Relaxed structures from a DFT study of these cases:
- the reaction [C4H9S]* + Ru(EtCp)2 → EtCp* + [C4H9S]Ru(EtCp) (Ru(EtCp)2 = bis(ethylcyclopentadienyl)ruthenium) at a full inhibitor layer of butanethiol (bound by BuSH + OH* → C4H9S* + H2O; 2.7 per nm²), less one molecule per cell, on amorphous TiO2 with 4.1 OH per nm²
- the reaction O-H* + Ru(EtCp)2 → O-Ru(EtCp)* + EtCpH (Ru(EtCp)2 = bis(ethylcyclopentadienyl)ruthenium) at a full inhibitor layer of butanethiol (bound by BuSH + OH* → C4H9S* + H2O; 2.7 per nm²), less one molecule per cell, on amorphous TiO2 with 4.1 OH per nm²
- the reaction O-H* + Ru(EtCp)2 → O-Ru(EtCp)* + EtCpH (Ru(EtCp)2 = bis(ethylcyclopentadienyl)ruthenium) at a full inhibitor layer of butanethiol (bound by BuSH + OH* → C4H9S* + H2O; 2.7 per nm²) on amorphous TiO2 with 4.1 OH per nm²
- the reaction [C4H9S]* + Ru(EtCp)2 → EtCp* + [C4H9S]Ru(EtCp) (Ru(EtCp)2 = bis(ethylcyclopentadienyl)ruthenium) at a full inhibitor layer of butanethiol (bound by BuSH + OH* → C4H9S* + H2O; 2.7 per nm²) on amorphous TiO2 with 4.1 OH per nm²
- bis(ethylcyclopentadienyl)ruthenium adsorbed on a full inhibitor layer of butanethiol (bound by BuSH + OH* → C4H9S* + H2O; 2.7 per nm²) on amorphous TiO2 with 4.1 OH per nm²
- bis(ethylcyclopentadienyl)ruthenium adsorbed on a full inhibitor layer of butanethiol (bound by BuSH + OH* → C4H9S* + H2O; 2.7 per nm²), less one molecule per cell, on amorphous TiO2 with 4.1 OH per nm²

They can include metastable forms and reference structures, such as a clean host or a free molecule. Learned potentials proposed many of the starting structures, and made any amorphous part.

A slab (C12H30O72S3Ti36), relaxed in r2SCAN+rVV10 with the first 47 atoms held:
153
Lattice="13 0 0 -6.5 11.2583 0 0 0 27.5" pbc="T T F"
O 7.145 3.862 6
O -3.152 5.491 6.403
O 4.19 3.112 6.476
O 3.922 0.177 6.751
Ti 8.773 4.061 6.781
O -2.293 8.465 6.923
O 9.6 2.466 7.042
Ti 5.65 3.967 7.069
Ti -2.344 6.75 7.476
Ti 3.905 1.723 7.724
O 5.365 5.664 7.66
Ti -2.189 10.043 7.885
O -0.652 6.258 7.987
Ti 9.406 1.253 8.396
O 8.118 4.448 8.43
O 4.618 8.38 8.356
O 4.009 11.092 8.418
O 5.609 2.754 8.466
O 7.615 0.843 8.588
O 2.293 1.978 8.579
O -0.467 9.516 8.633
O -3.709 9.711 8.83
Ti 5.281 6.845 9.042
O 4.681 0.531 9.054
O -3.212 6.684 9.059
O 7.301 7.459 9.077
O 1.489 4.777 9.332
O 6.505 10.214 9.357
Ti 4.756 9.804 9.48
Ti 6.247 1.338 9.596
Ti 8.244 5.801 9.605
Ti 0.101 5.889 9.558
Ti -5.105 9.102 9.731
O 9.809 2.031 9.945
O 3.756 6.204 9.909
Ti 1.299 1.832 10.098
Ti 0.307 9.35 10.187
O 2.165 9.78 10.227
O -0.526 1.768 10.281
O 6.402 5.481 10.282
O 0.693 7.411 10.531
Ti 2.87 4.807 10.566
O -1.097 5.112 10.661
O 4.293 3.589 10.766
O 5.373 8.192 10.752
O -0.17 11.157 10.923
O 1.778 0.325 10.963
O 6.785 2.576 11.076
Ti 10.99 1.421 11.198
O 8.907 5.042 11.156
O 1.806 3.082 11.339
O -1.371 8.978 11.3
O 4.385 10.723 11.259
O -4.401 8.74 11.428
Ti 5.802 4.264 11.451
Ti -2.446 4.939 11.837
Ti 2.674 10.127 11.941
O 1.958 5.521 12.099
O 8.783 0.704 12.191
O 10.693 3.044 12.163
O 4.672 5.614 12.343
Ti 1.528 7.306 12.291
Ti -2.855 8.572 12.321
Ti 5.083 7.525 12.38
O 3.136 8.158 12.355
O 0.943 9.348 12.438
O -2.433 6.765 12.517
Ti -0.743 10.407 12.643
Ti 2.166 0.094 12.725
Ti 7.456 1.838 12.677
O -2.701 10.585 12.734
O 6.805 6.969 12.999
O 11.928 1.181 13.069
Ti 1.878 3.401 13.214
O 6.285 3.912 13.329
O 6.24 0.754 13.448
O 5.505 8.993 13.484
O 2.192 1.649 13.585
O -5.557 10.344 13.633
O -2.158 4.755 13.779
Ti -1.452 2.979 13.893
O 0.545 6.904 13.874
O 0.271 3.647 13.957
H 0.276 5.976 13.974
Ti 7.319 8.325 14.041
O -1.122 9.224 14.049
Ti 5.511 10.837 13.963
O 8.335 2.632 14.118
O -3.761 8.183 14.059
O 3.599 10.54 14.126
O 3.229 4.057 14.242
Ti 4.746 5.014 14.177
Ti -2.891 6.432 14.412
O 4.304 6.762 14.586
H 7.079 0.339 14.963
Ti 7.458 4.209 15.042
O 8.582 5.596 15.001
Ti -0.313 8.256 15.322
H 4.193 1.925 15.379
O 10.696 2.451 15.371
O 7.869 0.335 15.534
O -1.598 6.866 15.521
O 1.43 8.89 15.45
H 4.26 0.176 15.63
O 5.897 4.885 15.634
H -4.516 10.927 15.645
O 6.745 7.965 15.706
Ti 2.753 10.069 15.686
Ti 8.99 1.891 15.804
S 12.692 0.259 16.072
C 4.4 1.145 16.116
Ti 5.002 7.511 16.123
H 1.833 2.127 16.27
H 0.257 4.917 16.287
H 5.451 1.204 16.405
O 4.027 8.976 16.444
C 1.453 0.033 16.523
O 8.07 3.211 16.525
H -3.121 8.731 16.718
O 9.736 0.368 16.901
H 1.902 6.785 16.936
C 2.015 1.358 17.026
H 10.679 0.381 17.146
C 3.512 1.312 17.342
H 0.072 3.513 17.329
C 0.267 4.586 17.329
H -5.015 10.515 17.29
S -0.84 9.19 17.373
H 2.416 4.422 17.485
H 8.325 6.996 17.51
C -2.592 8.74 17.674
H 3.77 2.251 17.841
H -0.567 5.08 17.834
H 1.461 1.658 17.92
H -2.221 6.639 17.856
C 1.592 4.935 17.993
S 4.642 6.239 18.003
C 1.841 6.438 17.976
H 3.722 0.517 18.065
H -3.007 9.557 18.269
H 0.98 6.952 18.42
C -2.763 7.415 18.4
C 8.768 7.016 18.512
H 9.104 4.879 18.603
C 3.084 6.901 18.721
H 3.146 7.988 18.742
H 1.596 4.58 19.03
H 8.215 7.78 19.071
H 7.535 5.379 19.228
C 8.589 5.656 19.173
H -2.309 7.483 19.394
H 3.069 6.54 19.753
H 8.996 5.654 20.187

A slab (C15H30O72S2Ti36), relaxed in r2SCAN+rVV10 with the first 47 atoms held:
155
Lattice="13 0 0 -6.5 11.2583 0 0 0 32.5" pbc="T T F"
O 7.145 3.862 6
O -3.152 5.491 6.403
O 4.19 3.112 6.476
O 3.922 0.177 6.751
Ti 8.773 4.061 6.781
O -2.293 8.465 6.923
O 9.6 2.466 7.042
Ti 5.65 3.967 7.07
Ti -2.344 6.75 7.476
Ti 3.905 1.723 7.724
O 5.365 5.664 7.66
Ti -2.189 10.043 7.885
O -0.652 6.258 7.987
Ti 9.406 1.253 8.396
O 8.118 4.448 8.43
O 4.618 8.38 8.356
O 4.009 11.092 8.418
O 5.609 2.754 8.466
O 7.615 0.843 8.588
O 2.293 1.978 8.579
O -0.467 9.516 8.633
O -3.709 9.711 8.83
Ti 5.281 6.845 9.042
O 4.681 0.531 9.054
O -3.212 6.684 9.059
O 7.301 7.459 9.077
O 1.489 4.777 9.332
O 6.505 10.214 9.358
Ti 4.756 9.804 9.48
Ti 6.247 1.338 9.596
Ti 8.244 5.801 9.605
Ti 0.101 5.889 9.558
Ti -5.105 9.102 9.731
O 9.809 2.031 9.945
O 3.756 6.204 9.909
Ti 1.299 1.832 10.098
Ti 0.307 9.35 10.187
O 2.165 9.78 10.227
O -0.526 1.768 10.281
O 6.402 5.481 10.282
O 0.693 7.411 10.531
Ti 2.87 4.807 10.566
O -1.097 5.112 10.661
O 4.293 3.589 10.766
O 5.373 8.192 10.752
O -0.17 11.157 10.923
O 1.778 0.325 10.963
O 6.779 2.579 11.039
Ti 10.989 1.419 11.195
O 8.908 5.035 11.153
O 1.806 3.078 11.346
O -1.374 8.978 11.32
O 4.388 10.716 11.266
Ti 5.808 4.263 11.447
O -4.393 8.735 11.422
Ti -2.451 4.939 11.839
Ti 2.664 10.167 11.956
O 8.761 0.729 12.145
O 10.711 3.046 12.15
O 1.97 5.521 12.099
Ti 1.531 7.303 12.284
Ti -2.866 8.567 12.34
O 4.701 5.604 12.421
Ti 5.088 7.519 12.366
O 3.143 8.128 12.39
O 0.946 9.354 12.446
O -2.45 6.756 12.537
Ti -0.746 10.403 12.641
Ti 2.143 0.074 12.724
Ti 7.425 1.872 12.667
O -2.716 10.579 12.753
O 6.803 6.97 13.027
O 11.928 1.174 13.068
Ti 1.87 3.384 13.218
O 6.411 3.863 13.256
O 6.234 0.769 13.435
O 5.455 8.948 13.528
O 2.141 1.628 13.594
O -5.603 10.314 13.595
O -2.231 4.727 13.794
O 0.503 6.878 13.84
Ti -1.447 2.975 13.885
H 0.261 5.942 13.941
Ti 5.475 10.812 13.944
O 0.261 3.68 13.959
O 3.545 10.564 14.038
O 8.394 2.558 14.131
O -3.785 8.178 14.072
Ti 7.284 8.316 14.091
O -1.118 9.231 14.065
O 3.242 4.015 14.226
Ti 4.784 4.939 14.24
Ti -2.949 6.416 14.423
O 4.414 6.568 14.928
H 7.088 0.352 14.952
Ti 7.528 4.098 15.022
O 8.512 5.609 15.034
Ti -0.321 8.204 15.295
H 4.211 1.839 15.423
O 10.76 2.399 15.376
O 1.422 8.829 15.422
O -1.634 6.843 15.518
H 4.255 0.08 15.618
O 7.857 0.311 15.55
O 5.887 4.413 15.64
Ti 2.726 10.036 15.619
H -4.517 10.877 15.6
Ti 9.058 1.828 15.809
O 6.747 7.99 15.771
S 12.697 0.206 16.059
C 4.406 1.032 16.133
H 2.004 6.159 16.084
H 1.863 2.045 16.298
O 4.053 9.028 16.3
H 5.458 1.071 16.424
Ti 5.058 7.525 16.398
O 8.206 3.177 16.542
C -5.046 11.21 16.492
O 9.756 0.295 16.886
C 2.025 1.255 17.038
H 10.703 0.274 17.112
H 0.532 5.948 17.061
C 1.623 5.878 17.07
H -3.044 8.404 17.066
H 1.873 4.826 17.231
H -5.002 10.406 17.231
C 3.518 1.165 17.363
H 4.256 4.766 17.402
S -0.754 9.091 17.406
H 6.773 5.517 17.836
C 4.558 5.703 17.84
H 1.463 1.537 17.933
H 3.796 2.072 17.91
H -1.7 6.398 17.889
H 8.8 6.448 17.881
C -2.376 8.427 17.931
H 3.704 0.33 18.047
H 1.861 7.803 18.009
C 5.896 6.096 18.075
C 2.204 6.775 18.158
C 3.697 6.754 18.24
H 9.991 4.363 18.582
C -2.264 7.048 18.562
C 5.872 7.401 18.618
H -2.784 9.149 18.645
C 4.523 7.802 18.72
C -3.629 6.421 18.817
H 6.735 8.006 18.851
H 4.171 8.773 19.035
H 1.801 6.473 19.132
C 9.475 4.986 19.315
H 8.492 4.545 19.487
H 8.813 7.027 19.54
H -1.692 7.116 19.494
H 10.034 4.937 20.253

A molecule (C11H18RuS), relaxed in r2SCAN+rVV10:
31
C11H18RuS
C -2.241 0.142 -1.38
C -0.906 0.843 -1.169
C -0.599 1.948 -2.177
C 0.43 2.932 -1.656
S 1.911 2.132 -0.91
H -3.067 0.844 -1.248
H -2.307 -0.266 -2.391
H -2.378 -0.678 -0.675
H -0.146 0.002 -1.33
H -0.863 1.249 -0.144
H -0.25 1.495 -3.111
H -1.524 2.489 -2.407
H -0.014 3.558 -0.876
H 0.782 3.591 -2.45
Ru 1.208 0.185 -0.065
C 1.479 -0.537 1.92
C 0.751 -1.553 1.219
C -0.597 -2.098 1.567
C -1.5 -1.118 2.308
C 1.546 -1.949 0.105
C 2.774 -1.199 0.124
C 2.748 -0.339 1.269
H 1.138 -0.013 2.799
H -1.085 -2.435 0.647
H -0.464 -2.998 2.181
H -1.634 -0.2 1.732
H -1.078 -0.844 3.276
H -2.482 -1.556 2.488
H 1.265 -2.682 -0.636
H 3.58 -1.285 -0.589
H 3.526 0.341 1.58

A slab (C15H30O72S2Ti36), relaxed in r2SCAN+rVV10 with the first 47 atoms held:
155
Lattice="13 0 0 -6.5 11.2583 0 0 0 32.5" pbc="T T F"
O 7.145 3.862 6
O -3.152 5.491 6.403
O 4.19 3.112 6.476
O 3.922 0.177 6.751
Ti 8.773 4.061 6.781
O -2.293 8.465 6.923
O 9.6 2.466 7.042
Ti 5.65 3.967 7.07
Ti -2.344 6.75 7.476
Ti 3.905 1.723 7.724
O 5.365 5.664 7.66
Ti -2.189 10.043 7.885
O -0.652 6.258 7.987
Ti 9.406 1.253 8.396
O 8.118 4.448 8.43
O 4.618 8.38 8.356
O 4.009 11.092 8.418
O 5.609 2.754 8.466
O 7.615 0.843 8.588
O 2.293 1.978 8.579
O -0.467 9.516 8.633
O -3.709 9.711 8.83
Ti 5.281 6.845 9.042
O 4.681 0.531 9.054
O -3.212 6.684 9.059
O 7.301 7.459 9.077
O 1.489 4.777 9.332
O 6.505 10.214 9.358
Ti 4.756 9.804 9.48
Ti 6.247 1.338 9.596
Ti 8.244 5.801 9.605
Ti 0.101 5.889 9.558
Ti -5.105 9.102 9.731
O 9.809 2.031 9.945
O 3.756 6.204 9.909
Ti 1.299 1.832 10.098
Ti 0.307 9.35 10.187
O 2.165 9.78 10.227
O -0.526 1.768 10.281
O 6.402 5.481 10.282
O 0.693 7.411 10.531
Ti 2.87 4.807 10.566
O -1.097 5.112 10.661
O 4.293 3.589 10.766
O 5.373 8.192 10.752
O -0.17 11.157 10.923
O 1.778 0.325 10.963
O 6.781 2.589 11.031
Ti 10.988 1.414 11.192
O 8.912 5.033 11.151
O 1.807 3.079 11.345
O 4.385 10.719 11.255
Ti 5.809 4.264 11.447
O -4.426 8.71 11.416
O -1.348 8.965 11.378
Ti -2.446 4.925 11.837
Ti 2.66 10.185 11.956
O 8.758 0.737 12.141
O 1.978 5.522 12.102
O 10.712 3.039 12.157
Ti 1.549 7.311 12.278
Ti -2.898 8.546 12.307
O 4.71 5.617 12.417
Ti 5.092 7.533 12.373
O 3.156 8.13 12.384
O -2.442 6.749 12.522
O 0.959 9.345 12.452
Ti 2.167 0.068 12.722
Ti 7.417 1.888 12.665
Ti -0.734 10.391 12.688
O -2.711 10.513 12.788
O 6.81 6.968 13.034
O 11.941 1.166 13.058
Ti 1.9 3.381 13.218
O 6.42 3.866 13.253
O 6.214 0.807 13.422
O 5.479 8.962 13.532
O 2.204 1.622 13.581
O -5.587 10.314 13.575
O -2.182 4.733 13.792
O 0.522 6.89 13.847
Ti -1.425 2.97 13.883
H 0.241 5.963 13.927
O 0.29 3.655 13.955
O -3.756 8.187 14.049
O 3.563 10.584 14.016
Ti 5.501 10.83 13.965
O 8.402 2.567 14.126
Ti 7.3 8.311 14.087
O 3.265 4.025 14.229
Ti 4.792 4.972 14.238
O -0.95 9.425 14.265
Ti -2.912 6.424 14.41
O 4.407 6.61 14.904
H 7.096 0.327 14.97
Ti 7.545 4.12 15.015
O 8.551 5.613 15.026
Ti -0.198 8.192 15.325
O 10.774 2.39 15.366
O 1.564 8.774 15.419
O -1.6 6.895 15.475
O 7.876 0.297 15.552
O 5.913 4.48 15.634
Ti 2.788 10.053 15.611
H -4.601 10.48 15.578
Ti 9.06 1.837 15.798
O 6.773 7.977 15.77
S -0.179 0.356 16.015
H 2.414 1.627 16.099
H -2.374 11.012 16.183
O 4.192 9.13 16.269
Ti 5.063 7.549 16.381
C -5.017 10.986 16.449
H 4.881 2.12 16.463
O 8.207 3.186 16.532
O 9.792 0.326 16.878
C 2.411 0.856 16.874
C 3.829 0.325 17.071
H 10.745 0.321 17.079
H -5.136 10.24 17.236
C 4.842 1.435 17.315
H 4.231 4.815 17.391
H -2.701 8.017 17.415
H 5.842 1.025 17.465
S -0.39 8.674 17.599
H -1.213 5.932 17.715
H 2.044 1.324 17.793
C 4.533 5.753 17.829
H 9.313 5.792 17.849
H 6.749 5.555 17.906
H -2.653 10.87 17.902
H 2.612 6.871 18.047
C 5.865 6.142 18.105
H 4.584 2.025 18.199
C 3.684 6.824 18.186
C -1.938 7.893 18.186
H 10.68 3.723 18.259
H 7.79 8.23 18.311
C -1.75 6.421 18.532
C 5.846 7.451 18.66
C 4.493 7.862 18.703
H 6.214 10.213 18.726
C -3.072 5.692 18.753
H 4.138 8.834 19.007
C 10.134 4.216 19.068
C 7.039 8.237 19.109
H -2.254 8.463 19.064
H 9.183 3.696 19.19
H -1.117 6.335 19.422
C 6.711 9.664 19.53
H 9.369 6.172 19.564
H -5.381 10.207 19.796
H 7.502 7.707 19.948
H -2.286 4.089 19.985
H 6.05 9.675 20.398

A slab (C12H30O72S3Ti36), relaxed in r2SCAN+rVV10 with the first 47 atoms held:
153
Lattice="13 0 0 -6.5 11.2583 0 0 0 27.5" pbc="T T F"
O 7.145 3.862 6
O -3.152 5.491 6.403
O 4.19 3.112 6.476
O 3.922 0.177 6.751
Ti 8.773 4.061 6.781
O -2.293 8.465 6.923
O 9.6 2.466 7.042
Ti 5.65 3.967 7.069
Ti -2.344 6.75 7.476
Ti 3.905 1.723 7.724
O 5.365 5.664 7.66
Ti -2.189 10.043 7.885
O -0.652 6.258 7.987
Ti 9.406 1.253 8.396
O 8.118 4.448 8.43
O 4.618 8.38 8.356
O 4.009 11.092 8.418
O 5.609 2.754 8.466
O 7.615 0.843 8.588
O 2.293 1.978 8.579
O -0.467 9.516 8.633
O -3.709 9.711 8.83
Ti 5.281 6.845 9.042
O 4.681 0.531 9.054
O -3.212 6.684 9.059
O 7.301 7.459 9.077
O 1.489 4.777 9.332
O 6.505 10.214 9.357
Ti 4.756 9.804 9.48
Ti 6.247 1.338 9.596
Ti 8.244 5.801 9.605
Ti 0.101 5.889 9.558
Ti -5.105 9.102 9.731
O 9.809 2.031 9.945
O 3.756 6.204 9.909
Ti 1.299 1.832 10.098
Ti 0.307 9.35 10.187
O 2.165 9.78 10.227
O -0.526 1.768 10.281
O 6.402 5.481 10.282
O 0.693 7.411 10.531
Ti 2.87 4.807 10.566
O -1.097 5.112 10.661
O 4.293 3.589 10.766
O 5.373 8.192 10.752
O -0.17 11.157 10.923
O 1.778 0.325 10.963
O 6.784 2.58 11.078
Ti 10.99 1.418 11.195
O 8.91 5.044 11.157
O 1.804 3.087 11.332
O -1.361 8.97 11.32
O 4.382 10.724 11.254
O -4.419 8.728 11.43
Ti 5.8 4.266 11.453
Ti -2.443 4.933 11.837
Ti 2.676 10.13 11.941
O 1.96 5.519 12.102
O 8.781 0.702 12.194
O 10.694 3.039 12.166
O 4.673 5.623 12.339
Ti 1.535 7.31 12.288
O 3.142 8.16 12.35
Ti -2.869 8.561 12.305
Ti 5.089 7.536 12.384
O 0.948 9.343 12.441
O -2.422 6.761 12.514
Ti 2.18 0.095 12.726
Ti 7.449 1.834 12.676
Ti -0.739 10.397 12.661
O -2.701 10.55 12.746
O 6.81 6.971 13.001
O 11.934 1.173 13.067
Ti 1.896 3.415 13.206
O 6.273 3.922 13.338
O 6.222 0.765 13.446
O 5.528 9.011 13.474
O 2.261 1.663 13.552
O -5.539 10.359 13.653
O -2.132 4.754 13.777
Ti -1.443 2.973 13.89
O 0.559 6.919 13.878
O 0.288 3.624 13.95
H 0.292 5.992 13.985
Ti 7.336 8.331 14.033
Ti 5.52 10.846 13.982
O 8.329 2.641 14.11
O -3.738 8.185 14.053
O -1.058 9.289 14.127
O 3.604 10.541 14.12
O 3.228 4.089 14.247
Ti 4.749 5.039 14.173
Ti -2.863 6.432 14.41
O 4.307 6.794 14.563
H 7.075 0.337 14.961
Ti 7.461 4.228 15.037
O 8.609 5.593 14.991
O 10.695 2.437 15.358
Ti -0.272 8.253 15.356
O 7.871 0.332 15.523
O -1.569 6.863 15.517
O 1.474 8.871 15.494
O 5.923 4.967 15.623
H 4.55 2.314 15.651
O 6.768 7.974 15.699
Ti 2.781 10.071 15.692
Ti 8.981 1.894 15.792
H -4.677 10.478 15.802
H 2.12 1.763 15.924
S 12.705 0.323 16.08
Ti 5.024 7.504 16.111
H -2.508 11.231 16.138
H 0.246 4.603 16.307
O 4.081 8.992 16.426
O 8.067 3.22 16.515
C -5.098 11.114 16.581
C 4.659 1.94 16.673
C 2.266 1.097 16.777
H 5.704 1.667 16.835
H 1.863 6.542 16.777
H -3.067 8.667 16.802
O 9.735 0.376 16.9
C 3.748 0.739 16.884
H 10.682 0.396 17.134
H 4.424 2.763 17.353
H 0.161 3.242 17.419
C 0.281 4.326 17.364
S -0.781 9.101 17.45
H 8.387 6.894 17.531
H -5.187 10.514 17.489
H 2.433 4.273 17.552
H 1.94 1.647 17.664
C 1.77 6.298 17.844
H -2.16 6.525 17.842
C -2.528 8.634 17.752
H 3.956 0.284 17.857
H -0.583 4.784 17.851
C 1.583 4.795 18.001
S 4.571 6.243 17.981
H 0.872 6.815 18.206
C -2.694 7.281 18.422
H -2.939 9.425 18.384
C 8.835 6.884 18.531
H 2.969 7.973 18.52
H 9.178 4.748 18.574
C 2.959 6.885 18.59
H 1.589 4.542 19.067
H 8.29 7.636 19.115
H 7.602 5.225 19.198
C 8.655 5.509 19.158
H -2.232 7.305 19.415
H 2.917 6.611 19.647
H 9.054 5.484 20.175
